Relaxed surfaces of Cd4F7O3N (Pcca)

Miller indices refer to the conventional cell with roughly a = 5.4 Å, b = 26.3 Å, c = 5.4 Å. A slab's termination, or an adsorbate's site, needn't be the most stable one. Unless it was free, the lattice is the bulk crystal's, which may come from another functional.

A (010) slab (16 Cd, 28 F, 4 N and 12 O atoms), relaxed in r2SCAN+rVV10:
60
Lattice="5.3812 0 0 0 5.3831 0 0 0 39.3405" pbc="T T F"
O 4.036 0 7.22
O 1.345 2.692 7.22
N 4.036 0 8.411
N 1.345 2.692 8.411
O 3.261 0.775 9.094
O 0.57 1.917 9.094
O 2.12 3.466 9.094
O 4.811 4.608 9.094
Cd 1.345 0 10.311
Cd 4.036 2.692 10.311
F 5.316 1.28 11.635
F 2.625 1.411 11.635
F 0.065 3.972 11.635
F 2.756 4.103 11.635
Cd 4.036 0 12.98
Cd 1.345 2.692 12.98
F 2.7 1.336 14.316
F 0.01 1.355 14.316
F 2.681 4.028 14.316
F 5.372 4.047 14.316
Cd 1.345 0 15.655
Cd 4.036 2.692 15.655
F 2.689 1.347 16.993
F 5.38 1.344 16.993
F 0.002 4.036 16.993
F 2.692 4.039 16.993
Cd 4.036 0 18.332
Cd 1.345 2.692 18.332
F 0 1.346 19.67
F 2.691 1.346 19.67
F 0 4.037 19.67
F 2.69 4.037 19.67
Cd 1.345 0 21.009
Cd 4.036 2.692 21.009
F 2.689 1.344 22.347
F 5.38 1.347 22.347
F 0.002 4.039 22.347
F 2.692 4.036 22.347
Cd 4.036 0 23.686
Cd 1.345 2.692 23.686
F 0.01 1.336 25.024
F 2.7 1.355 25.024
F 2.681 4.047 25.024
F 5.372 4.028 25.024
Cd 1.345 0 26.361
Cd 4.036 2.692 26.361
F 2.625 1.28 27.706
F 5.316 1.411 27.706
F 2.756 3.972 27.706
F 0.065 4.103 27.706
Cd 4.036 0 29.029
Cd 1.345 2.692 29.029
O 0.57 0.775 30.247
O 3.261 1.917 30.247
O 4.811 3.466 30.247
O 2.12 4.608 30.247
N 1.345 0 30.93
N 4.036 2.692 30.93
O 1.345 0 32.12
O 4.036 2.692 32.12

A (010) slab (32 Cd, 56 F, 8 N and 24 O atoms), relaxed in r2SCAN+rVV10 with the first 64 atoms held:
120
Lattice="5.3812 0 0 0 5.3831 0 0 0 65.3797" pbc="T T F"
F 0.001 1.346 19.67
F 2.692 1.346 19.67
F 2.689 4.037 19.67
F 5.38 4.037 19.67
Cd 1.345 0 21.015
Cd 4.036 2.692 21.015
F 2.687 1.342 22.359
F 5.378 1.349 22.359
F 0.004 4.041 22.359
F 2.694 4.034 22.359
Cd 4.036 0 23.703
Cd 1.345 2.692 23.703
F 0.016 1.33 25.048
F 2.706 1.362 25.048
F 5.365 4.021 25.048
F 2.675 4.053 25.048
Cd 1.345 0 26.39
Cd 4.036 2.692 26.39
F 2.614 1.269 27.746
F 5.305 1.422 27.746
F 2.767 3.961 27.746
F 0.076 4.114 27.746
Cd 4.036 0 29.077
Cd 1.345 2.692 29.077
O 0.578 0.766 30.298
O 3.268 1.925 30.298
O 4.804 3.458 30.298
O 2.113 4.617 30.298
N 1.345 0 30.971
N 4.036 2.692 30.971
O 1.345 0 32.151
O 4.036 2.692 32.151
O 4.036 0 33.229
O 1.345 2.692 33.229
N 4.036 0 34.409
N 1.345 2.692 34.409
O 3.268 0.766 35.082
O 0.578 1.925 35.082
O 2.113 3.458 35.082
O 4.804 4.617 35.082
Cd 1.345 0 36.303
Cd 4.036 2.692 36.303
F 5.305 1.269 37.633
F 2.614 1.422 37.633
F 0.076 3.961 37.633
F 2.767 4.114 37.633
Cd 4.036 0 38.99
Cd 1.345 2.692 38.99
F 2.706 1.33 40.332
F 0.016 1.362 40.332
F 2.675 4.021 40.332
F 5.365 4.053 40.332
Cd 1.345 0 41.676
Cd 4.036 2.692 41.676
F 2.687 1.349 43.021
F 5.378 1.342 43.021
F 0.004 4.034 43.021
F 2.694 4.041 43.021
Cd 4.036 0 44.365
Cd 1.345 2.692 44.365
F 0.001 1.346 45.709
F 2.692 1.346 45.709
F 2.689 4.037 45.709
F 5.38 4.037 45.709
O 4.036 0 7.22
O 1.345 2.692 7.22
N 4.036 0 8.411
N 1.345 2.692 8.411
O 3.261 0.775 9.094
O 0.57 1.917 9.094
O 2.12 3.466 9.094
O 4.811 4.608 9.094
Cd 1.345 0 10.311
Cd 4.036 2.692 10.311
F 5.316 1.28 11.635
F 2.625 1.411 11.635
F 0.065 3.972 11.635
F 2.756 4.103 11.635
Cd 4.036 0 12.98
Cd 1.345 2.692 12.98
F 2.7 1.336 14.316
F 0.01 1.355 14.316
F 2.681 4.028 14.316
F 5.372 4.047 14.316
Cd 1.345 0 15.655
Cd 4.036 2.692 15.655
F 2.689 1.347 16.993
F 5.38 1.344 16.993
F 0.002 4.036 16.993
F 2.692 4.039 16.993
Cd 4.036 0 18.332
Cd 1.345 2.692 18.332
Cd 1.345 0 47.048
Cd 4.036 2.692 47.048
F 2.689 1.344 48.386
F 5.38 1.347 48.386
F 0.002 4.039 48.386
F 2.692 4.036 48.386
Cd 4.036 0 49.725
Cd 1.345 2.692 49.725
F 0.01 1.336 51.064
F 2.7 1.355 51.064
F 2.681 4.047 51.064
F 5.372 4.028 51.064
Cd 1.345 0 52.4
Cd 4.036 2.692 52.4
F 2.625 1.28 53.745
F 5.316 1.411 53.745
F 2.756 3.972 53.745
F 0.065 4.103 53.745
Cd 4.036 0 55.069
Cd 1.345 2.692 55.069
O 0.57 0.775 56.286
O 3.261 1.917 56.286
O 4.811 3.466 56.286
O 2.12 4.608 56.286
N 1.345 0 56.969
N 4.036 2.692 56.969
O 1.345 0 58.159
O 4.036 2.692 58.159
